Relaxed crystal structures

BiPtAlSe4 (P4/nmm), relaxed in r2SCAN+rVV10:
{"group": "P4/nmm", "origin": 2, "cell": {"a": 6.789, "c": 7.633}, "sites": [["Bi", "2a", 0.75, 0.25, 0], ["Pt", "2c", 0.25, 0.25, 0.3065], ["Al", "2c", 0.25, 0.25, 0.6193], ["Se", "8j", 0.0039, 0.0039, 0.7548]]}

BiPtAlSe4 (C2/m), relaxed in r2SCAN+rVV10:
{"group": "C2/m", "cell": {"a": 14.35, "b": 3.769, "c": 13.682, "beta": 99.25}, "sites": [["Pt", "4i", 0.3034, 0, 0.1178], ["Bi", "4i", 0.2141, 0, 0.2786], ["Al", "4i", 0.9576, 0, 0.3202], ["Se", "4i", 0.6862, 0, 0.0853], ["Se", "4i", 0.9197, 0, 0.1431], ["Se", "4i", 0.8182, 0, 0.3982], ["Se", "4i", 0.5519, 0, 0.3774]]}

BiPtAlSe4 (C2/m), relaxed in r2SCAN+rVV10:
{"group": "C2/m", "cell": {"a": 14.985, "b": 3.743, "c": 13.39, "beta": 88.61}, "sites": [["Pt", "4i", 0.2539, 0, 0.1301], ["Bi", "4i", 0.6647, 0, 0.3032], ["Al", "4i", 0.8927, 0, 0.3221], ["Se", "4i", 0.647, 0, 0.1024], ["Se", "4i", 0.8637, 0, 0.1454], ["Se", "4i", 0.045, 0, 0.3756], ["Se", "4i", 0.3284, 0, 0.4086]]}

BiPtAlSe4 (C2/m), relaxed in r2SCAN+rVV10:
{"group": "C2/m", "cell": {"a": 13.901, "b": 3.739, "c": 14.201, "beta": 111.16}, "sites": [["Pt", "4i", 0.3536, 0, 0.1213], ["Bi", "4i", 0.1679, 0, 0.2679], ["Al", "4i", 0.4282, 0, 0.3037], ["Se", "4i", 0.7265, 0, 0.0996], ["Se", "4i", 0.9676, 0, 0.1136], ["Se", "4i", 0.6154, 0, 0.3833], ["Se", "4i", 0.8786, 0, 0.3818]]}

BiPtAlSe4 (P-1), relaxed in r2SCAN+rVV10:
{"group": "P-1", "cell": {"a": 6.71, "b": 6.247, "c": 9.627, "alpha": 73.53, "beta": 86.74, "gamma": 112.52}, "sites": [["Pt", "2i", 0.3281, 0.6752, -0.0162], ["Bi", "2i", 0.7358, 1.1353, 0.6091], ["Al", "2i", 0.7712, 0.7207, 0.2354], ["Se", "2i", 0.1489, 0.8497, 0.124], ["Se", "2i", 0.7381, 0.088, 0.2446], ["Se", "2i", 0.46, 0.4372, 0.1736], ["Se", "2i", 0.7821, 0.6147, 0.4965]]}

TlPtAlSe4 (P-1), no spin, relaxed in r2SCAN+rVV10:
{"group": "P-1", "cell": {"a": 6.555, "b": 6.348, "c": 10.644, "alpha": 74.24, "beta": 84.96, "gamma": 119.88}, "sites": [["Pt", "2i", 0.3324, 0.6671, -0.0008], ["Tl", "2i", 0.6814, 0.9499, 0.5639], ["Al", "2i", 0.9036, 0.86, 0.2013], ["Se", "2i", 0.2981, 0.8983, 0.1474], ["Se", "2i", 0.9245, 0.268, 0.152], ["Se", "2i", 0.5562, 0.5319, 0.1471], ["Se", "2i", 0.8157, 0.659, 0.4326]]}

BiPtAlSe4 (Pnma), relaxed in r2SCAN+rVV10:
{"group": "Pnma", "cell": {"a": 15.802, "b": 3.78, "c": 12.03}, "sites": [["Pt", "4c", 0.059, 0.25, 0.1147], ["Bi", "4c", 0.2303, 0.25, 0.1244], ["Al", "4c", 0.1216, 0.75, 0.3754], ["Se", "4c", 0.0995, 0.75, 0.9874], ["Se", "4c", 0.0126, 0.75, 0.2373], ["Se", "4c", 0.2607, 0.75, 0.2876], ["Se", "4c", 0.1125, 0.25, 0.4949]]}

BiPtAlSe4 (I4/mcm), relaxed in r2SCAN+rVV10:
{"group": "I4/mcm", "cell": {"a": 7.316, "c": 12.938}, "sites": [["Bi", "4a", 0, 0, 0.25], ["Al", "4b", 0, 0.5, 0.25], ["Pt", "4d", 0, 0.5, 0], ["Se", "16l", 0.1746, 0.6746, 0.1306]]}

BiPtAlSe4 (P21/m), relaxed in r2SCAN+rVV10:
{"group": "P2_1/m", "cell": {"a": 8.555, "b": 3.809, "c": 11.022, "beta": 101.91}, "sites": [["Pt", "2e", 0.2376, 0.25, 0.2439], ["Bi", "2e", 0.9092, 0.25, 0.2161], ["Al", "2e", 0.5705, 0.75, 0.2862], ["Se", "2e", 0.1288, 0.75, 0.105], ["Se", "2e", 0.3465, 0.75, 0.3893], ["Se", "2e", 0.8512, 0.75, 0.389], ["Se", "2e", 0.5227, 0.25, 0.1504]]}

BiPtAlSe4 (P21/m), relaxed in r2SCAN+rVV10:
{"group": "P2_1/m", "cell": {"a": 8.124, "b": 3.795, "c": 12.163, "beta": 85.49}, "sites": [["Pt", "2e", 0.1155, 0.25, 0.1064], ["Bi", "2e", 0.9883, 0.25, 0.3177], ["Al", "2e", 0.4215, 0.75, 0.2715], ["Se", "2e", 0.9098, 0.75, 0.1179], ["Se", "2e", 0.3187, 0.75, 0.0911], ["Se", "2e", 0.1859, 0.75, 0.4105], ["Se", "2e", 0.5798, 0.25, 0.3064]]}

BiPtAlSe4 (Pm), relaxed in r2SCAN+rVV10:
{"group": "Pm", "cell": {"a": 6.421, "b": 3.694, "c": 13.685, "beta": 86.43}, "sites": [["Pt", "1a", 0, 0, 0], ["Pt", "1b", 0.498, 0.5, 0.0028], ["Se", "1a", 0.3164, 0, 0.099], ["Se", "1b", 0.8216, 0.5, 0.0978], ["Se", "1a", 0.6757, 0, 0.9054], ["Se", "1b", 0.1827, 0.5, 0.9043], ["Se", "1a", 0.619, 0, 0.2969], ["Se", "1b", 0.1186, 0.5, 0.3006], ["Al", "1a", -0.0646, 0, 0.3939], ["Al", "1b", 0.4414, 0.5, 0.3911], ["Se", "1a", 0.2358, 0, 0.5083], ["Se", "1b", 0.7364, 0.5, 0.5061], ["Bi", "1b", 0.2546, 0.5, 0.6813], ["Bi", "1a", 0.6747, 1, 0.6865]]}

BiPtAlSe4 (C2/m), relaxed in r2SCAN+rVV10:
{"group": "C2/m", "cell": {"a": 19.679, "b": 3.79, "c": 8.67, "beta": 75.25}, "sites": [["Pt", "4i", 0.9029, 0, 0.358], ["Al", "4i", 0.3144, 0, 0.1095], ["Bi", "4i", 0.9036, 0, 0.6717], ["Se", "4i", 0.3158, 0, 0.4023], ["Se", "4i", 0.709, 0, 0.1693], ["Se", "4i", 0.8974, 0, 0.0563], ["Se", "4i", 0.4908, 0, 0.272]]}

BiPtAlSe4 (P21/m), relaxed in r2SCAN+rVV10:
{"group": "P2_1/m", "cell": {"a": 7.824, "b": 3.796, "c": 13.046, "beta": 76.58}, "sites": [["Pt", "2e", 0.0166, 0.25, 0.1219], ["Bi", "2e", 0.8385, 0.25, 0.329], ["Al", "2e", 0.2925, 0.75, 0.3098], ["Se", "2e", 0.8325, 0.75, 0.0812], ["Se", "2e", 0.2249, 0.75, 0.1386], ["Se", "2e", 0.5776, 0.75, 0.3515], ["Se", "2e", 0.1778, 0.25, 0.4133]]}

BiPtAlSe4 (Cm), relaxed in r2SCAN+rVV10:
{"group": "Cm", "cell": {"a": 14.11, "b": 3.757, "c": 13.424, "beta": 98.43}, "sites": [["Pt", "2a", 0.06, 0, 0.119], ["Bi", "2a", 0.971, 0, 0.2876], ["Al", "2a", 0.7148, 0, 0.3194], ["Se", "2a", 0.4411, 0, 0.097], ["Se", "2a", 0.6784, 0, 0.139], ["Se", "2a", 0.578, 0, 0.4064], ["Se", "2a", 0.3088, 0, 0.382], ["Pt", "2a", 0.423, 0, 0.8793], ["Al", "2a", 0.3923, 0, 0.6968], ["Se", "2a", 0.0438, 0, 0.9039], ["Se", "2a", 0.8093, 0, 0.8887], ["Se", "2a", 0.2231, 0, 0.6241], ["Se", "2a", 0.9573, 0, 0.6193], ["Bi", "2a", 0.6458, 0, 0.7383]]}

BiPtGaSe4 (Pnma), no spin, relaxed in r2SCAN+rVV10:
{"group": "Pnma", "cell": {"a": 15.756, "b": 3.776, "c": 12.06}, "sites": [["Pt", "4c", 0.0594, 0.25, 0.1135], ["Bi", "4c", 0.2313, 0.25, 0.1258], ["Ga", "4c", 0.1213, 0.75, 0.3774], ["Se", "4c", 0.0991, 0.75, 0.9856], ["Se", "4c", 0.0137, 0.75, 0.2361], ["Se", "4c", 0.2617, 0.75, 0.2883], ["Se", "4c", 0.1115, 0.25, 0.4989]]}

BiPtGaSe4 (C2/m), no spin, relaxed in r2SCAN+rVV10:
{"group": "C2/m", "cell": {"a": 14.027, "b": 3.746, "c": 14.125, "beta": 112.32}, "sites": [["Pt", "4i", 0.3538, 0, 0.1157], ["Bi", "4i", 0.1665, 0, 0.271], ["Ga", "4i", 0.425, 0, 0.3022], ["Se", "4i", 0.7279, 0, 0.0964], ["Se", "4i", 0.9677, 0, 0.1103], ["Se", "4i", 0.615, 0, 0.3854], ["Se", "4i", 0.8768, 0, 0.3833]]}

BiPtAlSe4 (Cmc21), relaxed in r2SCAN+rVV10:
{"group": "Cmc2_1", "cell": {"a": 3.797, "b": 15.412, "c": 11.917}, "sites": [["Bi", "4a", 0, 0.2322, 0], ["Pt", "4a", 0, 0.0575, 0.0264], ["Al", "4a", 0, 0.396, 0.2612], ["Se", "4a", 0, 0.0972, 0.6375], ["Se", "4a", 0, 0.2487, 0.3304], ["Se", "4a", 0, 0.3827, 0.6404], ["Se", "4a", 0, 0.4992, 0.9085]]}
